Relaxed structures: Pnma GdScO3(001) on P-4m2 InGaP2(100) [zincblende (110)]

1 cell of GdScO3(001) on 2 of InGaP2(100), with [100] along [001]; the film is strained by +0.8% and −0.5% in the plane and +0.0% along its normal. The learned potential PET-MAD placed the film on the substrate, for up to three pairs of terminations. DFT then relaxed up to 6 Å on each side of the interface, with the rest of the substrate held and the rest of the film rigid, and the same atoms of each slab alone.

The strained slab of Pnma GdScO3(001) alone (14 Gd, 42 O and 14 Sc atoms), relaxed in r2SCAN+rVV10:
70
Lattice="0 5.7092 0 -7.9693 0 0 0 0 32" pbc="T T F"
O -5.787 3.416 7.053
O -2.172 3.417 7.05
O -7.963 5.187 7.368
Gd -3.979 2.403 7.79
Gd -7.965 2.894 7.851
Sc -6.011 5.265 7.857
Sc -1.945 5.266 7.853
O -3.978 0.091 8.15
O -6.492 1.404 8.921
O -1.471 1.405 8.922
O -6.404 4.369 9.597
O -1.548 4.37 9.589
O -3.981 2.914 9.896
Gd -7.961 0.112 10.4
Sc -5.988 2.573 10.565
Sc -1.973 2.58 10.562
Gd -3.976 5.11 10.652
O -7.968 2.313 11.225
O -5.424 0.867 11.611
O -2.547 0.891 11.625
O -5.431 3.706 12.235
O -2.533 3.763 12.207
O -7.957 5.149 12.584
Gd -3.986 2.276 13.165
Sc -5.977 5.474 13.276
Sc -1.993 5.475 13.275
Gd -0.003 2.965 13.384
O -4.003 0.087 13.964
O -6.529 1.531 14.317
O -1.456 1.478 14.345
O -1.456 4.333 14.933
O -6.528 4.387 14.961
O -4.002 2.94 15.313
Gd 0 0.111 15.893
Sc -5.979 2.622 16.001
Sc -1.994 2.62 16.002
Gd -3.985 5.13 16.111
O -7.957 2.296 16.692
O -5.433 0.852 17.041
O -2.534 0.909 17.071
O -5.431 3.706 17.689
O -2.533 3.763 17.661
O -7.957 5.149 18.038
Gd -3.986 2.276 18.618
Sc -5.977 5.474 18.73
Sc -1.993 5.475 18.729
Gd -0.003 2.965 18.838
O -4.003 0.087 19.418
O -6.529 1.531 19.77
O -1.456 1.478 19.798
O -1.404 4.347 20.365
O -6.561 4.372 20.383
O -3.991 2.958 20.722
Gd -0.006 0.139 21.306
Sc -5.968 2.665 21.426
Sc -2.019 2.662 21.428
Gd -4.003 5.122 21.593
O -0.01 2.287 22.104
O -5.537 0.862 22.375
O -2.486 0.878 22.39
O -2.56 3.84 23.045
O -5.425 3.831 23.05
O -0.011 5.11 23.847
Gd -3.988 2.354 24.1
Sc -5.94 5.694 24.126
Sc -2.051 5.695 24.123
Gd -0.007 2.829 24.178
O -3.997 0.09 24.64
O -6.172 1.85 24.896
O -1.813 1.854 24.895

The interface (12 Ga, 14 Gd, 12 In, 42 O, 24 P and 14 Sc atoms), relaxed in r2SCAN+rVV10:
118
Lattice="0 5.7092 0 -7.9693 0 0 0 0 56" pbc="T T F"
P -3.989 1.449 7.024
P -0.005 1.449 7.024
Ga -5.981 2.497 7.719
Ga -1.996 2.497 7.719
In -7.968 0.016 9.161
In -3.983 0.016 9.161
P -5.977 4.179 9.336
P -1.992 4.179 9.336
P -7.968 1.523 11.245
P -3.983 1.523 11.245
Ga -5.975 2.837 11.31
Ga -1.99 2.837 11.31
In -3.985 0 13.268
In 0 0 13.268
P -5.977 4.161 13.268
P -1.992 4.161 13.268
P -3.985 1.548 15.26
P 0 1.548 15.26
Ga -5.977 2.855 15.26
Ga -1.992 2.855 15.26
In -3.985 0 17.253
In 0 0 17.253
P -5.977 4.161 17.253
P -1.992 4.161 17.253
P -3.985 1.548 19.245
P 0 1.548 19.245
Ga -5.977 2.855 19.245
Ga -1.992 2.855 19.245
In -3.985 0 21.237
In 0 0 21.237
P -5.977 4.161 21.237
P -1.992 4.161 21.237
P -3.985 1.548 23.23
P 0 1.548 23.23
Ga -5.977 2.855 23.23
Ga -1.992 2.855 23.23
In -4.002 0 25.223
P -5.976 4.14 25.229
P -1.992 4.177 25.201
In -7.951 5.708 25.222
P -7.967 1.56 27.218
P -3.985 1.56 27.22
Ga -1.991 2.841 27.156
Ga -5.976 2.876 27.258
In -3.891 5.547 29.033
In -0.09 5.548 29.031
P -1.99 3.897 29.23
P -5.976 4.113 29.273
O -3.725 0.515 31.068
O -0.256 0.518 31.065
Gd -5.976 5.463 31.822
O -5.974 1.99 31.878
Sc -7.957 2.314 32.039
Sc -3.992 2.31 32.044
Gd -1.988 5.023 31.986
O -1.99 2.759 32.508
O -7.512 4.196 32.938
O -4.446 4.19 32.94
O -7.726 1.462 33.824
O -4.223 1.456 33.832
O -1.993 5.538 34.076
Gd -5.973 2.757 34.524
Sc -7.965 5.286 34.713
Sc -3.99 5.277 34.716
Gd -1.989 2.075 34.792
O -5.98 4.991 35.304
O -3.458 3.576 35.768
O -0.535 3.598 35.78
O -0.545 0.723 36.348
O -3.443 0.666 36.376
O -5.969 2.109 36.725
Gd -1.998 4.945 37.305
Sc -3.989 2.434 37.416
Sc -0.005 2.435 37.415
Gd -5.984 5.634 37.524
O -2.015 2.756 38.105
O -7.438 4.147 38.485
O -4.541 4.2 38.457
O -7.438 1.293 39.073
O -4.54 1.347 39.101
O -2.014 5.609 39.453
Gd -5.982 2.78 40.033
Sc -3.992 5.291 40.141
Sc -0.006 5.289 40.142
Gd -1.997 2.091 40.251
O -5.97 4.965 40.832
O -3.445 3.521 41.182
O -0.546 3.578 41.211
O -3.443 0.666 41.829
O -0.545 0.723 41.801
O -5.969 2.109 42.178
Gd -1.998 4.945 42.759
Sc -3.989 2.434 42.87
Sc -0.005 2.435 42.869
Gd -5.984 5.634 42.978
O -2.015 2.756 43.558
O -7.438 4.147 43.939
O -4.541 4.2 43.911
O -7.386 1.307 44.505
O -4.574 1.332 44.524
O -2.003 5.628 44.862
Gd -5.988 2.808 45.446
Sc -3.98 5.334 45.567
Sc -0.031 5.332 45.569
Gd -2.015 2.083 45.733
O -5.991 4.956 46.245
O -3.549 3.531 46.515
O -0.498 3.547 46.53
O -3.437 0.791 47.19
O -0.572 0.8 47.185
O -5.993 2.07 47.987
Gd -2.001 5.023 48.24
Sc -3.952 2.654 48.267
Sc -0.063 2.655 48.264
Gd -5.989 5.499 48.319
O -2.009 2.759 48.781
O -7.795 4.524 49.035
O -4.184 4.519 49.036
